Relaxed surfaces of GeAs (C2/m)

Miller indices refer to the conventional cell with roughly a = 16.7 Å, b = 3.8 Å, c = 10.7 Å, beta = 110.8°. A slab's termination, or an adsorbate's site, needn't be the most stable one. Unless it was free, the lattice is the bulk crystal's, which may come from another functional.

A (20-1) slab (12 As and 12 Ge atoms), relaxed in r2SCAN:
24
Lattice="3.7794 0 0 1.8897 11.0086 0 0 0 26.2996" pbc="T T F"
As 3.779 9.266 6.958
As 3.779 1.69 7.604
As 1.889 5.811 7.645
Ge 1.889 10.315 8.118
Ge 3.779 7.232 8.317
Ge 1.889 2.108 9.127
Ge 1.89 4.48 9.736
Ge 1.89 10.381 10.571
Ge 3.78 7.278 10.77
As 1.89 0.796 11.236
As 3.78 4.886 11.264
As 1.89 8.334 11.922
As 1.89 5.961 14.377
As 3.779 9.41 15.035
As 3.779 2.491 15.063
Ge 3.779 7.018 15.53
Ge 1.89 3.915 15.729
Ge 1.89 9.816 16.563
Ge 3.78 1.18 17.172
Ge 3.779 7.064 17.982
Ge 1.89 3.981 18.181
As 1.89 1.597 18.695
As 1.89 8.485 18.654
As 3.779 5.03 19.341
